Relaxed structures from a DFT study of Ga on Se's site in free-standing monolayer GaSe

They can include metastable forms and reference structures, such as a clean host or a free molecule. Learned potentials proposed many of the starting structures, and made any amorphous part.

A slab (Ga73Se71, charge +2, net moment 1 μB), relaxed in r2SCAN+rVV10:
144
Lattice="22.5035 0 0 -11.2517 19.4886 0 0 0 21" pbc="T T F"
Se 3.846 2.136 8.044
Se -9.303 18.334 8.039
Se 7.543 2.164 8.14
Se 1.888 5.509 8.061
Se 3.763 8.696 8.143
Se -7.478 15.119 8.138
Se 7.475 15.126 8.142
Se 9.298 18.343 8.054
Se 18.724 2.141 8.2
Se 11.268 2.164 8.171
Se 15.002 2.163 8.177
Se -1.869 5.449 8.202
Se 5.641 5.423 8.156
Se 9.391 5.414 8.156
Se 13.133 5.411 8.177
Se 16.877 5.413 8.195
Se -3.749 8.661 8.176
Se -0.003 8.675 8.18
Se 7.51 8.665 8.151
Se 11.259 8.656 8.164
Se 15.007 8.655 8.177
Se -5.617 11.894 8.17
Se -1.875 11.908 8.171
Se 1.872 11.917 8.163
Se 5.622 11.91 8.153
Se 9.376 11.898 8.15
Se 13.133 11.894 8.155
Se -3.742 15.149 8.158
Se 11.25 15.137 8.154
Se 0 15.157 8.166
Se 3.741 15.156 8.162
Se -5.608 18.394 8.151
Se -1.865 18.401 8.158
Se 1.876 18.405 8.171
Se 5.612 18.4 8.179
Se 0.079 2.115 8.548
Ga 20.54 3.297 9.241
Ga 2.187 3.421 9.207
Ga 11.257 19.119 9.205
Ga 7.524 0.001 9.313
Ga 11.252 -0.002 9.334
Ga 5.691 3.248 9.291
Ga 9.401 3.257 9.326
Ga 13.121 3.253 9.344
Ga 0.041 6.534 9.335
Ga 7.53 6.51 9.316
Ga 11.254 6.5 9.333
Ga 14.983 6.506 9.349
Ga 3.787 6.552 9.295
Ga 9.385 9.738 9.322
Ga 13.124 9.738 9.333
Ga 16.869 9.745 9.343
Ga -1.884 9.762 9.345
Ga 1.891 9.767 9.327
Ga 5.647 9.757 9.319
Ga -3.75 12.992 9.333
Ga -0.001 12.998 9.334
Ga 3.752 12.991 9.326
Ga 7.5 12.965 9.319
Ga 11.253 12.958 9.315
Ga 15.006 12.964 9.325
Ga -9.344 16.181 9.288
Ga -5.616 16.218 9.313
Ga -1.873 16.238 9.328
Ga 1.869 16.237 9.333
Ga 5.613 16.214 9.327
Ga 9.344 16.178 9.293
Ga 7.49 19.432 9.332
Ga -7.484 19.475 9.27
Ga 3.731 19.485 9.344
Ga 16.823 3.263 9.358
Ga 18.711 6.535 9.358
Ga 0.025 2.148 11.15
Ga 3.729 0.01 11.705
Ga 7.504 0.006 11.744
Ga 5.656 3.254 11.732
Ga 2.133 3.476 11.662
Ga 7.526 6.51 11.748
Ga 3.791 6.554 11.738
Ga 11.252 12.962 11.747
Ga -5.631 16.234 11.744
Ga 9.346 16.177 11.736
Ga 13.136 16.21 11.73
Ga 11.185 19.149 11.658
Ga 11.242 -0.001 11.767
Ga 9.382 3.258 11.759
Ga 13.11 3.255 11.778
Ga 16.802 3.271 11.794
Ga 20.342 3.417 11.759
Ga 0.03 6.529 11.765
Ga 11.248 6.501 11.767
Ga 14.974 6.512 11.783
Ga 18.693 6.551 11.793
Ga 9.383 9.74 11.757
Ga 13.12 9.743 11.767
Ga -1.883 9.766 11.776
Ga 1.89 9.766 11.76
Ga 5.647 9.756 11.752
Ga 16.862 9.755 11.777
Ga -3.756 13.001 11.766
Ga -0.003 13.001 11.766
Ga 3.752 12.992 11.76
Ga 7.501 12.967 11.751
Ga 14.995 12.981 11.758
Ga -1.881 16.243 11.76
Ga 1.866 16.238 11.766
Ga 5.615 16.217 11.759
Ga 7.491 19.446 11.763
Ga 3.728 19.483 11.775
Se 3.729 2.171 12.901
Se 7.496 2.167 12.917
Se 11.242 2.164 12.933
Se 5.628 5.416 12.887
Se 9.374 5.415 12.929
Se 13.118 5.414 12.944
Se 0.004 8.671 12.923
Se 3.765 8.684 12.924
Se 7.505 8.662 12.921
Se 11.251 8.661 12.93
Se 14.997 8.668 12.943
Se -5.63 11.918 12.932
Se -1.879 11.921 12.935
Se 1.874 11.916 12.928
Se 5.627 11.909 12.924
Se 9.378 11.905 12.921
Se 13.124 11.909 12.928
Se 7.489 15.133 12.922
Se -7.506 15.159 12.915
Se -3.763 15.17 12.923
Se -0.009 15.162 12.93
Se 3.745 15.155 12.928
Se 11.25 15.154 12.884
Se -9.392 18.417 12.901
Se -5.662 18.426 12.874
Se -1.893 18.409 12.923
Se 1.864 18.402 12.935
Se 5.622 18.398 12.921
Se 18.74 2.14 12.954
Se 14.984 2.156 12.961
Se -1.862 5.441 12.956
Se 16.865 5.42 12.959
Se 1.902 5.466 12.955
Se -3.753 8.683 12.961
Se 9.346 18.355 12.953

A slab (Ga73Se71, charge +2, net moment 3 μB), relaxed in r2SCAN+rVV10:
144
Lattice="22.5035 0 0 -11.2517 19.4886 0 0 0 21" pbc="T T F"
Se 3.808 2.137 8.057
Se 18.699 2.137 8.058
Se 7.52 2.164 8.109
Se 11.254 2.164 8.111
Se 14.986 2.164 8.11
Se 5.621 5.409 8.142
Se 9.376 5.406 8.137
Se 13.132 5.406 8.134
Se 16.885 5.41 8.14
Se -1.877 5.476 8.057
Se 1.88 5.476 8.056
Se -3.757 8.677 8.11
Se 0.002 8.659 8.148
Se 3.759 8.677 8.11
Se 7.495 8.663 8.138
Se 15.011 8.663 8.13
Se -5.625 11.909 8.112
Se -1.877 11.906 8.143
Se 1.881 11.906 8.139
Se 5.626 11.911 8.111
Se 9.374 11.917 8.135
Se 13.133 11.915 8.13
Se -7.49 15.143 8.11
Se 7.493 15.143 8.11
Se -3.754 15.156 8.144
Se 3.757 15.156 8.138
Se 11.254 15.164 8.141
Se -9.322 18.372 8.057
Se -5.627 18.408 8.148
Se -1.875 18.411 8.14
Se 1.878 18.411 8.139
Se 5.629 18.407 8.148
Se 9.325 18.371 8.057
Se 11.255 8.662 8.167
Se 0.002 15.158 8.174
Se 0.002 2.165 8.692
Ga 3.746 0.003 9.291
Ga 7.504 0.013 9.292
Ga 11.254 0.013 9.289
Ga 15.002 0.012 9.292
Ga 18.759 0.003 9.29
Ga 5.658 3.232 9.281
Ga 9.388 3.234 9.287
Ga 13.12 3.237 9.287
Ga 16.848 3.234 9.281
Ga 2.129 3.394 9.262
Ga 20.379 3.393 9.26
Ga -3.752 6.529 9.281
Ga 0.002 6.49 9.29
Ga 3.753 6.53 9.281
Ga 7.503 6.495 9.284
Ga 11.255 6.48 9.281
Ga 15.004 6.498 9.284
Ga -1.886 9.738 9.292
Ga 1.888 9.74 9.292
Ga -5.621 9.756 9.287
Ga 5.62 9.76 9.287
Ga 9.365 9.754 9.281
Ga 13.146 9.754 9.281
Ga -7.487 12.989 9.287
Ga -3.762 12.984 9.289
Ga 0.003 12.975 9.288
Ga 3.763 12.987 9.289
Ga 7.488 12.99 9.287
Ga 11.256 12.992 9.285
Ga -9.347 16.221 9.281
Ga -5.636 16.234 9.292
Ga -1.887 16.25 9.288
Ga 1.893 16.249 9.288
Ga 5.637 16.233 9.292
Ga 9.35 16.221 9.281
Ga 11.253 19.196 9.262
Ga 0.001 2.164 11.401
Ga 3.734 0.01 11.731
Ga 7.501 0.013 11.723
Ga 11.254 0.013 11.724
Ga 15.005 0.013 11.723
Ga 18.771 0.01 11.73
Ga 5.661 3.236 11.723
Ga 9.388 3.235 11.719
Ga 13.119 3.237 11.719
Ga 16.845 3.238 11.722
Ga 2.15 3.406 11.708
Ga 20.355 3.406 11.706
Ga -3.757 6.53 11.723
Ga 0.002 6.476 11.731
Ga 3.759 6.53 11.723
Ga 7.505 6.497 11.718
Ga 11.255 6.48 11.72
Ga 15.002 6.5 11.717
Ga -1.885 9.735 11.723
Ga 1.887 9.737 11.723
Ga -5.622 9.756 11.719
Ga 5.621 9.76 11.719
Ga 9.366 9.754 11.72
Ga 13.146 9.754 11.719
Ga -7.487 12.988 11.719
Ga -3.761 12.985 11.724
Ga 0.003 12.974 11.727
Ga 3.763 12.987 11.724
Ga 7.488 12.99 11.719
Ga 11.256 12.989 11.717
Ga -9.349 16.216 11.722
Ga -5.638 16.236 11.723
Ga -1.887 16.25 11.727
Ga 1.894 16.25 11.727
Ga 5.639 16.235 11.723
Ga 9.352 16.216 11.722
Ga 11.253 19.172 11.708
Se 11.255 8.662 12.834
Se 0.002 15.158 12.84
Se 3.8 2.157 12.944
Se 7.522 2.166 12.901
Se 11.254 2.167 12.898
Se 14.985 2.167 12.9
Se 18.706 2.157 12.942
Se 5.625 5.412 12.862
Se 9.377 5.408 12.867
Se 13.132 5.408 12.869
Se 16.881 5.412 12.863
Se -1.89 5.458 12.943
Se 1.893 5.459 12.944
Se -3.76 8.677 12.9
Se 0.002 8.652 12.867
Se 3.762 8.677 12.9
Se 7.497 8.663 12.866
Se 15.009 8.663 12.873
Se -5.627 11.908 12.897
Se -1.878 11.905 12.871
Se 1.882 11.905 12.875
Se 5.628 11.91 12.898
Se 9.375 11.915 12.868
Se 13.132 11.914 12.873
Se -7.492 15.14 12.9
Se 7.494 15.141 12.9
Se -3.756 15.157 12.87
Se 3.759 15.157 12.876
Se 11.253 15.16 12.863
Se -9.344 18.369 12.943
Se -5.633 18.411 12.866
Se -1.876 18.412 12.873
Se 1.879 18.412 12.875
Se 5.635 18.411 12.866
Se 9.346 18.369 12.943

A slab (Ga73Se71, net moment 1 μB), relaxed in r2SCAN+rVV10:
144
Lattice="22.5035 0 0 -11.2517 19.4886 0 0 0 21" pbc="T T F"
Se 3.741 2.151 8.147
Se 7.49 2.164 8.115
Se 11.241 2.163 8.099
Se 14.988 2.167 8.096
Se 18.725 2.162 8.077
Se -1.881 5.447 8.07
Se 1.859 5.412 8.148
Se 5.609 5.404 8.134
Se 9.364 5.41 8.102
Se 13.117 5.413 8.089
Se 16.875 5.415 8.103
Se -3.755 8.677 8.088
Se 0.001 8.657 8.13
Se 3.744 8.653 8.117
Se 7.491 8.654 8.104
Se 11.242 8.658 8.088
Se 14.996 8.663 8.081
Se -5.622 11.914 8.079
Se -1.87 11.913 8.099
Se 1.878 11.908 8.107
Se 5.62 11.903 8.103
Se 9.371 11.905 8.093
Se 13.123 11.907 8.083
Se -7.491 15.149 8.09
Se 7.498 15.148 8.101
Se -3.745 15.16 8.099
Se 0.005 15.16 8.102
Se 3.754 15.16 8.105
Se 11.251 15.158 8.108
Se -9.353 18.39 8.081
Se -5.628 18.408 8.131
Se -1.875 18.407 8.106
Se 1.879 18.407 8.103
Se 5.636 18.412 8.124
Se 9.363 18.39 8.088
Se -0.054 2.142 8.291
Ga -3.752 6.514 9.25
Ga 14.993 6.5 9.247
Ga 13.121 9.742 9.243
Ga 16.868 9.752 9.241
Ga 15.004 12.983 9.243
Ga 7.508 -0.001 9.276
Ga 11.255 0 9.263
Ga 15.002 0.007 9.265
Ga 18.771 0.014 9.272
Ga 1.873 3.247 9.295
Ga 5.624 3.239 9.292
Ga 9.372 3.247 9.265
Ga 16.866 3.242 9.258
Ga 13.117 3.25 9.255
Ga 20.499 3.327 9.319
Ga -0.03 6.492 9.291
Ga 3.742 6.498 9.294
Ga 7.496 6.494 9.271
Ga 11.246 6.496 9.252
Ga 1.877 9.749 9.277
Ga 5.622 9.742 9.267
Ga 9.372 9.741 9.254
Ga -1.884 9.751 9.263
Ga -3.751 12.992 9.253
Ga 0.003 12.995 9.263
Ga 3.752 12.995 9.265
Ga 7.498 12.986 9.259
Ga 11.25 12.986 9.251
Ga -9.362 16.232 9.255
Ga -5.623 16.229 9.264
Ga -1.87 16.24 9.263
Ga 1.88 16.243 9.264
Ga 5.631 16.239 9.268
Ga 9.367 16.237 9.265
Ga 11.255 19.359 9.322
Ga -7.516 19.466 9.295
Ga 11.263 0 11.696
Ga 15.009 0.009 11.696
Ga 18.791 0.026 11.71
Ga 5.665 3.243 11.724
Ga 9.387 3.248 11.696
Ga 16.855 3.249 11.692
Ga 2.055 3.334 11.743
Ga 13.118 3.252 11.686
Ga -0.025 6.502 11.728
Ga 3.763 6.526 11.726
Ga 7.506 6.499 11.702
Ga 11.248 6.498 11.684
Ga 14.988 6.504 11.677
Ga -3.779 6.555 11.684
Ga 9.375 9.742 11.686
Ga 13.12 9.741 11.675
Ga -1.887 9.758 11.695
Ga 1.88 9.759 11.706
Ga 5.63 9.752 11.699
Ga 16.861 9.763 11.671
Ga -3.75 12.991 11.686
Ga 0.004 12.999 11.694
Ga 3.755 13.001 11.698
Ga 7.501 12.986 11.69
Ga 11.251 12.979 11.681
Ga 15.01 12.969 11.673
Ga -9.338 16.185 11.689
Ga -5.616 16.221 11.696
Ga -1.865 16.239 11.694
Ga 1.883 16.244 11.695
Ga 5.637 16.242 11.698
Ga 9.369 16.227 11.699
Ga -7.498 19.461 11.732
Ga -3.731 19.484 11.706
Ga 20.496 3.42 11.758
Ga 11.35 19.296 11.763
Ga -0.062 2.14 12.228
Se 13.121 5.418 12.844
Se 16.863 5.429 12.832
Se 11.25 8.661 12.843
Se 14.994 8.668 12.836
Se -5.625 11.909 12.845
Se 9.377 11.903 12.848
Se 13.128 11.901 12.838
Se 11.259 15.14 12.838
Se 5.644 18.417 12.843
Se 3.813 2.144 12.918
Se 7.533 2.158 12.877
Se 11.255 2.166 12.855
Se 14.978 2.173 12.857
Se 18.698 2.184 12.893
Se 5.633 5.416 12.872
Se 9.38 5.414 12.855
Se -1.943 5.543 12.926
Se 1.884 5.46 12.912
Se -3.782 8.709 12.851
Se -0.003 8.683 12.857
Se 3.758 8.687 12.879
Se 7.503 8.664 12.857
Se -1.873 11.92 12.852
Se 1.878 11.924 12.861
Se 5.627 11.912 12.858
Se -7.473 15.107 12.854
Se 7.497 15.138 12.861
Se -3.737 15.151 12.853
Se 0.009 15.161 12.855
Se 3.757 15.165 12.858
Se -9.291 18.284 12.93
Se -5.6 18.389 12.859
Se -1.858 18.4 12.861
Se 1.885 18.407 12.856
Se 9.371 18.364 12.894

A slab (Ga73Se71, charge +1, net moment 2 μB), relaxed in r2SCAN+rVV10:
144
Lattice="22.5035 0 0 -11.2517 19.4886 0 0 0 21" pbc="T T F"
Se 3.81 2.137 8.061
Se 18.695 2.136 8.062
Se 7.523 2.163 8.121
Se 11.251 2.163 8.125
Se 14.98 2.163 8.119
Se 5.627 5.414 8.144
Se 9.38 5.415 8.122
Se 13.124 5.415 8.121
Se 16.877 5.414 8.143
Se -1.879 5.478 8.062
Se 1.88 5.479 8.061
Se -3.759 8.682 8.12
Se 3.76 8.682 8.12
Se 7.504 8.664 8.122
Se 11.252 8.662 8.123
Se 15 8.664 8.121
Se -5.624 11.911 8.125
Se -1.874 11.914 8.128
Se 1.874 11.914 8.128
Se 5.624 11.911 8.126
Se 9.376 11.907 8.122
Se 13.128 11.907 8.122
Se -7.488 15.14 8.12
Se 7.488 15.14 8.12
Se -3.746 15.157 8.128
Se 0 15.158 8.13
Se 3.746 15.157 8.128
Se 11.252 15.157 8.144
Se -9.323 18.37 8.063
Se -1.872 18.403 8.128
Se 1.872 18.403 8.128
Se 9.322 18.369 8.061
Se 0 8.666 8.151
Se -5.622 18.404 8.151
Se 5.622 18.404 8.15
Se 0.001 2.166 8.69
Ga 3.753 -0.001 9.291
Ga 7.519 0.003 9.294
Ga 11.252 0 9.291
Ga 14.984 0.003 9.293
Ga 5.662 3.238 9.283
Ga 16.841 3.238 9.282
Ga 9.39 3.255 9.289
Ga 13.114 3.255 9.288
Ga 2.129 3.396 9.261
Ga 20.378 3.392 9.261
Ga -3.76 6.533 9.282
Ga 0.001 6.5 9.29
Ga 3.76 6.533 9.283
Ga 7.517 6.505 9.287
Ga 11.252 6.5 9.286
Ga 14.987 6.505 9.287
Ga 9.38 9.743 9.286
Ga 13.124 9.742 9.286
Ga -1.886 9.759 9.293
Ga 1.887 9.759 9.293
Ga 5.638 9.753 9.289
Ga 16.866 9.753 9.288
Ga -3.75 12.993 9.291
Ga 0 12.996 9.293
Ga 3.75 12.993 9.291
Ga 7.5 12.978 9.289
Ga 11.252 12.975 9.288
Ga 15.003 12.978 9.289
Ga -9.349 16.214 9.283
Ga -5.619 16.224 9.294
Ga -1.872 16.239 9.293
Ga 1.872 16.239 9.293
Ga 5.619 16.224 9.293
Ga 9.35 16.214 9.282
Ga 11.251 19.198 9.262
Ga 7.498 19.486 9.29
Ga -0.001 2.166 11.403
Ga 3.741 0.006 11.73
Ga 7.516 0.003 11.724
Ga 11.252 0 11.724
Ga 14.987 0.003 11.723
Ga 18.762 0.004 11.729
Ga 5.665 3.242 11.723
Ga 16.837 3.242 11.722
Ga 9.39 3.255 11.72
Ga 13.113 3.255 11.719
Ga 2.149 3.406 11.706
Ga 20.353 3.407 11.706
Ga -3.766 6.535 11.722
Ga 0.001 6.486 11.729
Ga 3.765 6.533 11.723
Ga 7.519 6.506 11.717
Ga 11.252 6.5 11.719
Ga 14.985 6.506 11.717
Ga 9.38 9.742 11.719
Ga 13.123 9.742 11.719
Ga -1.885 9.756 11.723
Ga 1.885 9.756 11.723
Ga 5.638 9.752 11.72
Ga 16.865 9.753 11.72
Ga -3.75 12.993 11.725
Ga 0 12.996 11.725
Ga 3.75 12.993 11.725
Ga 7.5 12.977 11.72
Ga 11.251 12.972 11.718
Ga 15.003 12.977 11.72
Ga -9.351 16.209 11.723
Ga -5.621 16.226 11.724
Ga -1.873 16.239 11.725
Ga 1.873 16.239 11.725
Ga 5.621 16.226 11.723
Ga 9.351 16.209 11.723
Ga 11.252 19.172 11.707
Se 3.799 2.157 12.939
Se 7.524 2.165 12.892
Se 11.251 2.166 12.886
Se 14.979 2.166 12.891
Se 18.704 2.156 12.937
Se 5.63 5.416 12.862
Se 9.38 5.416 12.885
Se 13.123 5.416 12.884
Se 16.874 5.416 12.861
Se -1.892 5.461 12.937
Se 1.891 5.46 12.939
Se -3.762 8.682 12.892
Se 0 8.658 12.864
Se 3.762 8.682 12.892
Se 7.505 8.664 12.885
Se 11.251 8.662 12.882
Se 14.998 8.664 12.884
Se -5.626 11.91 12.886
Se -1.874 11.913 12.888
Se 1.874 11.913 12.888
Se 5.626 11.91 12.886
Se 9.376 11.905 12.885
Se 13.126 11.905 12.885
Se -7.49 15.138 12.892
Se 7.489 15.138 12.892
Se -3.748 15.158 12.889
Se 0 15.158 12.888
Se 3.748 15.157 12.888
Se 11.252 15.153 12.862
Se -9.344 18.368 12.938
Se -5.629 18.408 12.865
Se -1.873 18.404 12.889
Se 1.873 18.404 12.888
Se 5.629 18.408 12.864
Se 9.344 18.368 12.939

A slab (Ga73Se71, charge +1, net moment 2 μB), relaxed in r2SCAN+rVV10:
144
Lattice="22.5035 0 0 -11.2517 19.4886 0 0 0 21" pbc="T T F"
Se 3.784 2.15 8.096
Se 18.72 2.15 8.105
Se 7.515 2.163 8.116
Se 11.253 2.162 8.117
Se 14.991 2.162 8.117
Se -1.88 5.448 8.103
Se 1.877 5.449 8.098
Se 5.628 5.414 8.13
Se 9.378 5.413 8.111
Se 13.125 5.413 8.111
Se 16.874 5.415 8.128
Se -3.755 8.673 8.115
Se 0 8.668 8.132
Se 3.755 8.673 8.115
Se 7.502 8.663 8.111
Se 11.252 8.662 8.11
Se 15.001 8.664 8.111
Se -5.623 11.912 8.116
Se -1.874 11.912 8.123
Se 1.875 11.913 8.122
Se 5.623 11.912 8.115
Se 9.375 11.908 8.111
Se 13.128 11.908 8.111
Se -7.493 15.148 8.115
Se 7.494 15.149 8.117
Se -3.747 15.158 8.124
Se 0.001 15.158 8.123
Se 3.749 15.158 8.124
Se 11.252 15.155 8.13
Se -9.348 18.385 8.105
Se -5.62 18.403 8.133
Se -1.872 18.404 8.124
Se 1.875 18.404 8.125
Se 5.621 18.403 8.135
Se 9.348 18.385 8.103
Se 0.001 2.165 8.257
Ga 1.966 3.3 9.229
Ga 20.544 3.297 9.232
Ga 11.251 19.39 9.235
Ga 7.514 0.001 9.285
Ga 11.253 0 9.286
Ga 14.991 0.002 9.289
Ga 5.654 3.247 9.279
Ga 16.848 3.249 9.281
Ga 9.388 3.253 9.277
Ga 13.118 3.253 9.278
Ga 0 6.51 9.282
Ga 3.764 6.521 9.279
Ga 7.515 6.504 9.276
Ga 11.251 6.499 9.272
Ga 14.988 6.505 9.276
Ga 18.735 6.521 9.279
Ga 9.379 9.743 9.272
Ga 13.124 9.743 9.272
Ga -1.883 9.754 9.285
Ga 1.883 9.755 9.284
Ga 5.635 9.751 9.277
Ga 16.868 9.751 9.277
Ga -3.75 12.992 9.284
Ga 0.001 12.996 9.285
Ga 3.751 12.992 9.284
Ga 7.5 12.981 9.278
Ga 11.251 12.976 9.277
Ga 15.003 12.981 9.277
Ga -9.362 16.214 9.281
Ga -5.621 16.229 9.286
Ga -1.871 16.239 9.287
Ga 1.874 16.239 9.287
Ga 5.622 16.229 9.287
Ga 9.363 16.215 9.281
Ga -7.489 19.483 9.282
Ga 7.49 19.481 9.285
Ga 3.757 0 11.715
Ga 7.514 0.002 11.717
Ga 11.253 0 11.718
Ga 14.991 0.002 11.72
Ga 5.681 3.255 11.715
Ga 9.392 3.255 11.71
Ga 13.112 3.255 11.711
Ga 16.822 3.256 11.716
Ga 2.126 3.393 11.675
Ga 20.374 3.396 11.677
Ga 0.002 6.504 11.714
Ga 3.784 6.54 11.714
Ga 7.52 6.507 11.708
Ga 11.252 6.501 11.705
Ga 14.984 6.507 11.708
Ga 18.718 6.543 11.714
Ga 9.381 9.742 11.705
Ga 13.124 9.742 11.705
Ga -1.882 9.754 11.717
Ga 1.883 9.755 11.716
Ga 5.64 9.754 11.709
Ga 16.864 9.755 11.709
Ga -3.75 12.993 11.716
Ga 0 12.997 11.717
Ga 3.75 12.992 11.716
Ga 7.499 12.975 11.71
Ga 11.252 12.97 11.709
Ga 15.004 12.976 11.71
Ga -5.621 16.229 11.717
Ga -1.871 16.239 11.718
Ga 1.873 16.239 11.719
Ga 5.621 16.228 11.719
Ga 9.355 16.187 11.716
Ga 13.149 16.186 11.716
Ga 11.251 19.197 11.68
Ga 7.495 19.482 11.716
Ga -0.003 2.166 11.962
Se 3.799 2.165 12.903
Se 7.527 2.165 12.885
Se 11.252 2.167 12.879
Se 14.976 2.166 12.888
Se 18.704 2.162 12.901
Se 5.638 5.421 12.867
Se 9.383 5.417 12.873
Se 13.121 5.417 12.873
Se 16.866 5.421 12.868
Se -1.898 5.46 12.899
Se 1.899 5.458 12.9
Se -3.763 8.686 12.886
Se 0.001 8.662 12.87
Se 3.764 8.685 12.884
Se 7.507 8.665 12.873
Se 11.253 8.662 12.868
Se 14.998 8.666 12.873
Se -5.626 11.909 12.877
Se -1.874 11.912 12.879
Se 1.874 11.912 12.88
Se 5.626 11.909 12.878
Se 9.376 11.902 12.873
Se 13.128 11.903 12.873
Se -7.487 15.135 12.887
Se 7.487 15.134 12.887
Se 11.252 15.143 12.869
Se -3.748 15.157 12.88
Se 0 15.158 12.882
Se 3.748 15.156 12.881
Se -9.349 18.364 12.9
Se -5.626 18.407 12.869
Se -1.873 18.404 12.881
Se 1.874 18.404 12.882
Se 5.626 18.405 12.873
Se 9.348 18.362 12.904

A slab (Ga73Se71, charge +1), relaxed in r2SCAN+rVV10:
144
Lattice="22.5035 0 0 -11.2517 19.4886 0 0 0 21" pbc="T T F"
Se 18.646 2.147 7.995
Se -1.892 5.526 8.019
Se -9.288 18.336 8.022
Se 9.307 18.324 7.997
Se 14.945 2.167 8.127
Se 13.102 5.414 8.148
Se -3.767 8.709 8.133
Se 14.989 8.666 8.138
Se -5.621 11.913 8.139
Se 9.364 11.889 8.149
Se 13.124 11.897 8.138
Se -7.469 15.121 8.134
Se 7.475 15.109 8.128
Se 5.615 18.4 8.144
Se 7.47 2.164 8.201
Se 11.217 2.165 8.172
Se 5.601 5.399 8.23
Se 9.352 5.407 8.187
Se 16.863 5.426 8.151
Se 3.734 8.635 8.201
Se 7.483 8.644 8.187
Se 0.003 8.663 8.203
Se 11.234 8.652 8.16
Se -1.869 11.919 8.162
Se 1.874 11.902 8.176
Se 5.608 11.881 8.173
Se 3.741 15.148 8.152
Se 11.255 15.139 8.153
Se -3.74 15.159 8.162
Se 0 15.158 8.166
Se -5.624 18.408 8.204
Se -1.883 18.409 8.176
Se 1.862 18.402 8.152
Se 3.721 2.144 8.28
Se 1.843 5.399 8.278
Se -0.167 2.071 8.748
Ga 18.769 0.011 9.239
Ga 14.988 0.005 9.299
Ga 1.857 3.238 9.343
Ga 16.825 3.231 9.269
Ga 13.097 3.255 9.318
Ga 20.199 3.494 9.286
Ga 11.242 6.495 9.329
Ga 14.975 6.507 9.301
Ga -3.766 6.554 9.278
Ga 9.37 9.736 9.329
Ga 13.115 9.738 9.309
Ga -1.894 9.765 9.326
Ga 16.854 9.76 9.305
Ga -3.753 12.991 9.319
Ga 0.001 12.998 9.332
Ga 3.748 12.993 9.331
Ga 7.492 12.964 9.319
Ga 11.247 12.964 9.302
Ga 15.004 12.965 9.305
Ga -9.335 16.199 9.279
Ga -5.617 16.214 9.327
Ga -1.87 16.239 9.332
Ga 1.876 16.241 9.321
Ga 5.622 16.226 9.299
Ga 9.336 16.205 9.271
Ga 11.249 19.002 9.286
Ga -0.001 19.486 9.331
Ga 5.641 3.249 9.398
Ga 9.363 3.247 9.351
Ga -0.08 6.509 9.359
Ga 3.758 6.508 9.398
Ga 7.5 6.496 9.364
Ga 5.618 9.733 9.351
Ga 1.876 9.756 9.357
Ga -7.53 19.413 9.361
Ga -3.74 19.483 9.358
Ga -0.054 2.135 11.381
Ga 15.018 0.015 11.728
Ga 18.82 0.04 11.683
Ga 16.89 3.24 11.71
Ga 13.131 3.256 11.749
Ga 20.46 3.519 11.696
Ga 14.982 6.506 11.73
Ga -3.772 6.563 11.723
Ga 13.119 9.74 11.743
Ga 16.854 9.763 11.735
Ga 7.51 12.993 11.75
Ga 11.25 12.971 11.731
Ga 15.007 12.962 11.736
Ga -9.33 16.187 11.724
Ga 5.646 16.247 11.729
Ga 9.377 16.257 11.712
Ga 11.406 19.208 11.697
Ga 11.272 -0.001 11.763
Ga 9.391 3.25 11.784
Ga 5.689 3.26 11.831
Ga -0.056 6.521 11.796
Ga 3.791 6.543 11.831
Ga 7.518 6.506 11.797
Ga 11.254 6.498 11.762
Ga 9.379 9.746 11.762
Ga -1.895 9.77 11.758
Ga 1.881 9.772 11.786
Ga 5.635 9.756 11.784
Ga -3.751 12.992 11.752
Ga 0.006 13.005 11.764
Ga 3.759 13.01 11.764
Ga -5.613 16.21 11.759
Ga -1.861 16.239 11.764
Ga 1.891 16.249 11.753
Ga -7.505 19.427 11.798
Ga -3.723 19.48 11.786
Ga 2.135 3.396 11.851
Se 5.685 18.44 12.841
Se 11.269 2.165 12.927
Se 15.017 2.175 12.894
Se 18.784 2.186 12.89
Se 9.387 5.413 12.944
Se 13.131 5.416 12.915
Se 16.879 5.418 12.851
Se -3.781 8.703 12.909
Se -0.008 8.689 12.927
Se 7.506 8.671 12.945
Se 11.251 8.662 12.918
Se 14.995 8.662 12.902
Se -5.627 11.909 12.912
Se -1.873 11.924 12.922
Se 1.883 11.933 12.936
Se 5.633 11.925 12.927
Se 9.38 11.912 12.916
Se 13.124 11.904 12.903
Se -7.48 15.111 12.91
Se -3.736 15.152 12.922
Se 0.018 15.168 12.923
Se 3.774 15.181 12.912
Se 7.517 15.167 12.895
Se 11.256 15.157 12.853
Se -5.604 18.385 12.928
Se -1.85 18.401 12.936
Se 1.907 18.414 12.911
Se 9.411 18.426 12.89
Se 3.784 2.123 13.005
Se 7.53 2.151 12.976
Se 5.637 5.42 12.986
Se -1.94 5.53 13.003
Se 1.854 5.46 13.005
Se 3.752 8.692 12.976
Se -9.307 18.291 13.004
